Relaxed surfaces of Ta2SmTbNd4N8 (C2)

Miller indices refer to the conventional cell with roughly a = 12.1 Å, b = 6.9 Å, c = 5.9 Å, beta = 109.1°. A slab's termination, or an adsorbate's site, needn't be the most stable one. Unless it was free, the lattice is the bulk crystal's, which may come from another functional.

A (20-1) slab (16 N, 8 Nd, 2 Sm, 4 Ta and 2 Tb atoms), relaxed in RPBE with the first 16 atoms held:
32
Lattice="6.9669 0 0 -3.4834 7.0042 0 0 0 23.3802" pbc="T T F"
N 0.779 3.322 10.219
N 4.547 0.175 10.445
Nd -0.837 5.207 10.419
Tb 2.552 1.694 10.466
Ta 5.993 1.694 10.466
N 4.547 3.214 10.487
Nd 2.647 5.185 10.513
N 0.779 0.067 10.714
N -0.756 1.637 12.667
Ta 0.974 0 12.919
Sm 4.405 0 12.919
N 2.4 1.537 12.91
Nd 0.838 3.515 12.866
N -1.083 5.467 12.929
Nd 4.321 3.489 12.973
N 2.728 5.368 13.172
N -0.614 4.856 7.908
N 2.359 1.877 7.993
Sm 4.396 3.373 8.008
N 2.406 4.915 8.032
Nd 0.861 6.832 7.968
Nd -2.655 6.995 8.109
N -0.799 1.713 8.321
Ta 0.943 3.461 8.268
Ta 2.529 5.222 15.131
N -2.644 6.992 15.07
Nd -0.818 1.697 15.291
N 1.062 3.783 15.35
Tb -0.924 5.328 15.332
Nd 2.63 1.856 15.414
N 1.115 6.798 15.44
N 4.114 3.863 15.492

A (20-1) slab (16 N, 8 Nd, 2 Sm, 4 Ta and 2 Tb atoms), relaxed in RPBE with the first 16 atoms held:
32
Lattice="6.9669 0 0 -3.4834 7.0042 0 0 0 23.3802" pbc="T T F"
N 2.359 1.877 6.743
N -0.614 4.856 6.658
Nd 0.861 6.832 6.718
Sm 4.396 3.373 6.758
N 2.406 4.915 6.782
Nd -2.655 6.995 6.859
Ta 0.943 3.461 7.018
N -0.799 1.713 7.071
N 0.779 3.322 8.969
N 4.547 0.175 9.195
Tb 2.552 1.694 9.216
Ta 5.993 1.694 9.216
N 4.547 3.214 9.237
Nd -0.837 5.207 9.169
Nd 2.647 5.185 9.263
N 0.779 0.067 9.464
N -0.743 1.587 11.6
Nd 0.805 3.494 11.588
Ta 0.975 0.036 11.707
Sm 4.35 0.01 11.657
N 2.41 1.558 11.739
Nd 4.344 3.447 11.69
N -1.069 5.455 11.797
N 2.674 5.325 11.878
Ta 2.52 5.212 13.837
N -2.677 6.957 13.84
Nd 6.135 1.656 14.089
N 1.046 3.766 14.078
Tb -0.933 5.314 14.106
Nd 2.611 1.872 14.201
N 4.092 3.844 14.217
N 1.101 6.778 14.175

A (20-1) slab with N added as an adsorbate (17 N, 8 Nd, 2 Sm, 4 Ta and 2 Tb atoms), relaxed in RPBE with the first 16 atoms held:
33
Lattice="6.9669 0 0 -3.4834 7.0042 0 0 0 23.3802" pbc="T T F"
N 4.114 3.863 6.639
Nd 2.63 1.856 6.716
N 1.115 6.798 6.691
Nd -0.818 1.697 6.84
N 1.062 3.783 6.78
Tb -0.924 5.328 6.799
Ta 2.529 5.222 6.999
N -2.644 6.992 7.06
N 2.728 5.368 8.958
Ta 0.974 0 9.211
Sm 4.405 0 9.211
N 2.4 1.537 9.22
Nd 4.321 3.489 9.157
N -1.083 5.467 9.202
Nd 0.838 3.515 9.265
N -0.756 1.637 9.464
N 0.755 0.095 11.295
N 4.421 0.064 11.703
Ta 5.878 1.558 11.715
Tb 2.529 1.685 11.705
N 4.595 3.173 11.793
Nd -0.792 5.19 11.751
Nd 2.803 5.228 11.823
N 0.937 3.414 12.19
N 5.994 1.252 13.626
N -1.291 5.613 13.998
Ta 1.476 3.423 14.226
N 2.691 1.839 14.258
Nd 0.71 6.837 14.29
Sm 4.982 3.389 14.419
N 2.524 5.105 14.439
Nd 0.709 0.334 14.868
N 0.111 2.923 15.45

A (20-1) slab with N added as an adsorbate (17 N, 8 Nd, 2 Sm, 4 Ta and 2 Tb atoms), relaxed in RPBE with the first 16 atoms held:
33
Lattice="6.9669 0 0 -3.4834 7.0042 0 0 0 23.3802" pbc="T T F"
N 2.359 1.877 6.743
N -0.614 4.856 6.658
Nd 0.861 6.832 6.718
Sm 4.396 3.373 6.758
N 2.406 4.915 6.782
Nd -2.655 6.995 6.859
Ta 0.943 3.461 7.018
N -0.799 1.713 7.071
N 0.779 3.322 8.969
N 4.547 0.175 9.195
Tb 2.552 1.694 9.216
Ta 5.993 1.694 9.216
N 4.547 3.214 9.237
Nd -0.837 5.207 9.169
Nd 2.647 5.185 9.263
N 0.779 0.067 9.464
N -0.761 1.714 11.259
Ta 1.026 0.028 11.604
N 2.417 1.536 11.553
Sm 4.406 0.073 11.765
N -1.053 5.516 11.789
Nd 4.348 3.42 11.933
Nd 0.835 3.456 11.885
N 2.748 5.382 11.865
N 0.666 0.13 13.596
Ta 2.659 5.595 14.034
N -1.223 3.296 14.11
N 2.189 3.509 14.103
Tb -1.07 5.644 14.29
N 1.055 6.605 14.255
Nd 0.46 1.984 14.904
Nd 3.918 3.103 15.604
N 3.917 5.282 15.59

A (20-1) slab (16 N, 8 Nd, 2 Sm, 4 Ta and 2 Tb atoms), relaxed in RPBE with the first 16 atoms held:
32
Lattice="6.9669 0 0 -3.4834 7.0042 0 0 0 23.3802" pbc="T T F"
N 4.114 3.863 6.639
Nd 2.63 1.856 6.716
N 1.115 6.798 6.691
Nd -0.818 1.697 6.84
N 1.062 3.783 6.78
Tb -0.924 5.328 6.799
Ta 2.529 5.222 6.999
N -2.644 6.992 7.06
N 2.728 5.368 8.958
Ta 0.974 0 9.211
Sm 4.405 0 9.211
N 2.4 1.537 9.22
Nd 4.321 3.489 9.157
N -1.083 5.467 9.202
Nd 0.838 3.515 9.265
N -0.756 1.637 9.464
N 0.774 0.107 11.587
Nd 2.677 5.202 11.586
Tb 2.621 1.681 11.653
Ta 5.989 1.665 11.694
Nd -0.871 5.241 11.674
N 4.534 0.15 11.769
N 4.527 3.217 11.778
N 0.817 3.35 11.849
N -0.753 1.766 13.83
Ta 0.935 3.45 13.804
Nd 0.847 0.032 14.065
N 2.37 1.895 14.112
N 2.417 4.924 14.066
Sm 4.398 3.386 14.151
N -0.603 4.876 14.187
Nd 0.885 6.797 14.204
